Relaxed structures from a DFT study of InCl3 adsorbed on hydroxylated anatase TiO2(001), with 4.7 terminal OH per nm²

They can include metastable forms and reference structures, such as a clean host or a free molecule. Learned potentials proposed many of the starting structures, and made any amorphous part.

A slab (Cl3H12InO78Ti36), relaxed in r2SCAN+rVV10 with the first 63 atoms held:
130
Lattice="11.3252 0 0 0 11.3252 0 0 0 33" pbc="T T F"
H 8.209 0.358 5
H 1.219 0.565 5.51
H 5.074 3.08 5.616
O 7.602 0.597 5.709
H 11.316 2.146 5.725
O 0.296 0.587 5.818
O 3.492 0.589 5.821
H 3.692 1.567 5.768
H 7.426 2.144 5.76
O 11.254 3.138 5.788
O 4.137 3.077 5.883
O 7.269 3.125 5.881
O 0.017 5.879 6.621
O 3.733 5.895 6.627
O 7.56 5.909 6.598
O 11.28 9.149 6.622
O 3.805 9.166 6.598
O 7.571 9.197 6.658
Ti 11.31 4.165 7.205
Ti 3.755 10.856 7.22
Ti 7.536 10.867 7.233
Ti 3.772 4.221 7.28
Ti 7.527 4.213 7.252
Ti 11.322 10.812 7.269
Ti -0.001 7.499 7.414
Ti 3.772 7.538 7.405
Ti 7.549 7.511 7.417
O 9.453 11.131 7.65
O 5.666 11.151 7.643
O 1.909 3.917 7.657
O 9.411 4.004 7.693
O 5.644 4.198 7.778
O 5.663 7.532 7.775
O 9.434 7.519 7.785
O 1.884 7.566 7.78
O 1.871 10.9 7.752
O 3.765 3.738 9.233
O 7.541 3.722 9.218
O 11.323 3.737 9.187
O 7.551 11.246 9.197
O 11.315 11.25 9.237
O 3.781 11.277 9.204
O 3.774 7.502 9.328
O 7.546 7.479 9.333
O 11.324 7.494 9.337
Ti 1.874 3.714 9.639
Ti 9.431 3.734 9.633
Ti 5.655 11.305 9.639
Ti 9.438 11.298 9.65
Ti 5.659 3.75 9.663
Ti 1.887 7.501 9.727
Ti 5.658 7.518 9.728
Ti 9.437 7.51 9.728
Ti 1.89 11.271 9.658
O 1.877 1.839 10.058
O 5.665 1.846 10.059
O 9.434 1.844 10.06
O 1.883 5.615 10.093
O 5.657 5.631 10.125
O 9.435 5.617 10.103
O 1.894 9.389 10.119
O 5.66 9.404 10.093
O 9.427 9.398 10.096
O 1.869 11.284 11.647
O 5.674 11.293 11.627
O 9.432 11.292 11.636
O 1.883 3.715 11.672
O 5.655 3.723 11.692
O 9.432 3.722 11.678
O 1.891 7.503 11.686
O 5.652 7.524 11.686
O 9.433 7.511 11.681
Ti 1.875 9.404 12.038
Ti 5.666 9.418 12.028
Ti 9.432 9.414 12.031
Ti 1.861 1.848 12.093
Ti 5.679 1.853 12.094
Ti 9.433 1.865 12.098
Ti 1.875 5.596 12.111
Ti 5.666 5.607 12.119
Ti 9.433 5.603 12.121
O 3.771 9.41 12.434
O 7.546 9.376 12.432
O 11.32 9.367 12.435
O 3.77 1.789 12.516
O 7.552 1.813 12.532
O 11.313 1.812 12.531
O 0 5.588 12.548
O 3.77 5.602 12.545
O 7.541 5.595 12.553
O 1.895 5.917 14.042
O 9.434 5.936 14.036
O 1.887 9.455 13.994
O 5.655 9.467 13.984
O 9.433 9.462 13.984
O 1.883 1.671 14.052
O 5.658 1.664 14.051
O 9.433 1.707 14.081
O 5.644 5.933 14.05
Ti 3.772 9.439 14.336
Ti 7.547 9.406 14.353
Ti 11.318 9.401 14.354
Ti 3.77 1.431 14.455
Ti 7.555 1.429 14.534
Ti 11.311 1.427 14.534
Ti 3.769 6.116 14.487
Ti 7.549 6.078 14.529
Ti 11.318 6.072 14.527
O 0.002 7.794 15.143
O 3.77 7.786 15.109
O 7.539 7.801 15.144
O 0 11.09 15.114
O 3.769 11.111 15.111
O 7.543 11.092 15.118
H 3.772 3.543 15.916
O 0.001 5.004 15.902
O 3.769 4.989 15.938
O 7.541 5.009 15.904
O 3.773 2.513 15.973
O 0.044 2.439 16.057
O 7.492 2.445 16.053
H 0 4.019 16.065
H 7.542 4.024 16.063
H 0.449 2.029 16.845
H 7.087 2.038 16.843
H 3.765 5.214 16.884
In 3.767 1.964 18.034
Cl 1.761 0.757 18.212
Cl 5.784 0.778 18.227
Cl 3.752 4.111 18.988

A slab (Cl3H12InO78Ti36), relaxed in r2SCAN+rVV10 with the first 63 atoms held:
130
Lattice="11.3252 0 0 0 11.3252 0 0 0 33" pbc="T T F"
H 8.209 0.358 5
H 1.219 0.565 5.51
H 5.074 3.08 5.616
O 7.602 0.597 5.709
H 11.316 2.146 5.725
O 0.296 0.587 5.818
O 3.492 0.589 5.821
H 3.692 1.567 5.768
H 7.426 2.144 5.76
O 11.254 3.138 5.788
O 4.137 3.077 5.883
O 7.269 3.125 5.881
O 0.017 5.879 6.621
O 3.733 5.895 6.627
O 7.56 5.909 6.598
O 11.28 9.149 6.622
O 3.805 9.166 6.598
O 7.571 9.197 6.658
Ti 11.31 4.165 7.205
Ti 3.755 10.856 7.22
Ti 7.536 10.867 7.233
Ti 3.772 4.221 7.28
Ti 7.527 4.213 7.252
Ti 11.322 10.812 7.269
Ti -0.001 7.499 7.414
Ti 3.772 7.538 7.405
Ti 7.549 7.511 7.417
O 9.453 11.131 7.65
O 5.666 11.151 7.643
O 1.909 3.917 7.657
O 9.411 4.004 7.693
O 5.644 4.198 7.778
O 5.663 7.532 7.775
O 9.434 7.519 7.785
O 1.884 7.566 7.78
O 1.871 10.9 7.752
O 3.765 3.738 9.233
O 7.541 3.722 9.218
O 11.323 3.737 9.187
O 7.551 11.246 9.197
O 11.315 11.25 9.237
O 3.781 11.277 9.204
O 3.774 7.502 9.328
O 7.546 7.479 9.333
O 11.324 7.494 9.337
Ti 1.874 3.714 9.639
Ti 9.431 3.734 9.633
Ti 5.655 11.305 9.639
Ti 9.438 11.298 9.65
Ti 5.659 3.75 9.663
Ti 1.887 7.501 9.727
Ti 5.658 7.518 9.728
Ti 9.437 7.51 9.728
Ti 1.89 11.271 9.658
O 1.877 1.839 10.058
O 5.665 1.846 10.059
O 9.434 1.844 10.06
O 1.883 5.615 10.093
O 5.657 5.631 10.125
O 9.435 5.617 10.103
O 1.894 9.389 10.119
O 5.66 9.404 10.093
O 9.427 9.398 10.096
O 1.87 11.284 11.647
O 5.675 11.294 11.627
O 9.432 11.292 11.637
O 1.883 3.715 11.671
O 5.655 3.723 11.692
O 9.433 3.722 11.678
O 1.891 7.503 11.686
O 5.652 7.524 11.686
O 9.433 7.511 11.681
Ti 1.876 9.404 12.038
Ti 5.667 9.418 12.028
Ti 9.433 9.414 12.031
Ti 1.862 1.847 12.093
Ti 5.68 1.853 12.094
Ti 9.434 1.865 12.098
Ti 1.875 5.595 12.111
Ti 5.666 5.607 12.119
Ti 9.433 5.603 12.122
O 3.772 9.41 12.434
O 7.547 9.376 12.432
O 11.32 9.367 12.435
O 3.771 1.789 12.516
O 7.553 1.814 12.533
O 11.314 1.812 12.531
O 0 5.589 12.548
O 3.77 5.602 12.544
O 7.541 5.595 12.553
O 1.896 5.913 14.043
O 5.644 5.933 14.05
O 9.434 5.934 14.036
O 1.888 9.453 13.994
O 5.656 9.468 13.984
O 9.433 9.46 13.984
O 1.883 1.669 14.051
O 5.658 1.662 14.051
O 9.434 1.707 14.081
Ti 3.772 9.439 14.336
Ti 7.548 9.405 14.353
Ti 11.319 9.4 14.355
Ti 3.77 1.43 14.455
Ti 7.556 1.428 14.534
Ti 11.312 1.427 14.534
Ti 3.769 6.115 14.487
Ti 7.549 6.077 14.529
Ti 11.318 6.07 14.527
O 0.003 7.793 15.143
O 3.772 7.785 15.108
O 7.539 7.8 15.144
O 0.002 11.089 15.114
O 3.767 11.11 15.111
O 7.545 11.091 15.116
H 3.764 3.541 15.916
O 0 5.002 15.903
O 3.766 4.987 15.937
O 7.537 5.008 15.904
O 3.77 2.511 15.973
O 0.051 2.439 16.056
O 7.492 2.443 16.055
H 0.002 4.018 16.064
H 7.537 4.024 16.066
H 0.463 2.035 16.844
H 7.094 2.027 16.844
H 3.823 5.211 16.882
In 3.795 1.962 18.034
Cl 5.787 0.731 18.194
Cl 1.765 0.801 18.246
Cl 3.863 4.107 18.988

A slab (Cl3H12InO78Ti36), relaxed in r2SCAN+rVV10 with the first 63 atoms held:
130
Lattice="11.3252 0 0 0 11.3252 0 0 0 33" pbc="T T F"
H 8.209 0.358 5
H 1.219 0.565 5.51
H 5.074 3.08 5.616
O 7.602 0.597 5.709
H 11.316 2.146 5.725
O 0.296 0.587 5.818
O 3.492 0.589 5.821
H 3.692 1.567 5.768
H 7.426 2.144 5.76
O 11.254 3.138 5.788
O 4.137 3.077 5.883
O 7.269 3.125 5.881
O 0.017 5.879 6.621
O 3.733 5.895 6.627
O 7.56 5.909 6.598
O 11.28 9.149 6.622
O 3.805 9.166 6.598
O 7.571 9.197 6.658
Ti 11.31 4.165 7.205
Ti 3.755 10.856 7.22
Ti 7.536 10.867 7.233
Ti 3.772 4.221 7.28
Ti 7.527 4.213 7.252
Ti 11.322 10.812 7.269
Ti -0.001 7.499 7.414
Ti 3.772 7.538 7.405
Ti 7.549 7.511 7.417
O 9.453 11.131 7.65
O 5.666 11.151 7.643
O 1.909 3.917 7.657
O 9.411 4.004 7.693
O 5.644 4.198 7.778
O 5.663 7.532 7.775
O 9.434 7.519 7.785
O 1.884 7.566 7.78
O 1.871 10.9 7.752
O 3.765 3.738 9.233
O 7.541 3.722 9.218
O 11.323 3.737 9.187
O 7.551 11.246 9.197
O 11.315 11.25 9.237
O 3.781 11.277 9.204
O 3.774 7.502 9.328
O 7.546 7.479 9.333
O 11.324 7.494 9.337
Ti 1.874 3.714 9.639
Ti 9.431 3.734 9.633
Ti 5.655 11.305 9.639
Ti 9.438 11.298 9.65
Ti 5.659 3.75 9.663
Ti 1.887 7.501 9.727
Ti 5.658 7.518 9.728
Ti 9.437 7.51 9.728
Ti 1.89 11.271 9.658
O 1.877 1.839 10.058
O 5.665 1.846 10.059
O 9.434 1.844 10.06
O 1.883 5.615 10.093
O 5.657 5.631 10.125
O 9.435 5.617 10.103
O 1.894 9.389 10.119
O 5.66 9.404 10.093
O 9.427 9.398 10.096
O 5.656 11.291 11.63
O 9.438 11.284 11.635
O 1.831 3.719 11.654
O 5.723 3.724 11.669
O 9.425 3.724 11.678
O 1.915 7.509 11.688
O 5.625 7.519 11.706
O 9.434 7.518 11.687
O 1.892 11.285 11.654
Ti 9.433 9.412 12.042
Ti 1.857 1.859 12.073
Ti 5.703 1.854 12.069
Ti 9.438 1.86 12.085
Ti 1.86 5.6 12.093
Ti 5.681 5.593 12.11
Ti 9.431 5.602 12.116
Ti 1.92 9.409 12.058
Ti 5.622 9.417 12.052
O 3.777 1.864 12.449
O 7.531 9.382 12.445
O 7.569 1.782 12.507
O 11.311 1.789 12.512
O 3.775 5.531 12.494
O 11.31 5.627 12.516
O 7.544 5.654 12.545
O 0.011 9.377 12.452
O 3.77 9.426 12.501
O 5.675 1.747 14.018
O 1.886 1.779 14.034
O 1.879 5.846 14.004
O 1.91 9.445 14.039
O 5.634 9.488 14.026
O 9.432 9.459 13.998
O 9.438 1.731 14.077
O 5.649 5.643 14.092
O 9.442 5.833 14.058
Ti 7.532 9.397 14.345
Ti 3.784 1.554 14.377
Ti 3.783 5.9 14.429
Ti 0.002 9.404 14.351
Ti 7.565 1.441 14.522
Ti 11.315 1.452 14.516
Ti 7.554 6.019 14.55
Ti 11.323 6.055 14.514
Ti 3.767 9.369 14.485
O 3.826 7.607 14.865
O 3.779 11.24 15.044
O 0.002 7.77 15.109
O 7.504 7.754 15.087
O 0.035 11.111 15.085
O 7.528 11.101 15.089
O 3.455 4.82 15.918
O 0.128 5.02 15.933
O 7.487 2.441 16.047
O 0.037 2.459 16.041
O 7.602 5.016 15.977
O 3.834 2.308 16.075
H 0.037 4.032 16.061
H 7.575 4.03 16.116
H 3.753 3.299 16.221
H 2.543 4.918 16.239
H 7.034 2.043 16.817
H 0.477 2.07 16.824
Cl 3.623 9.324 17.088
In 3.759 0.451 17.293
Cl 5.872 0.794 18.267
Cl 1.713 1.006 18.321
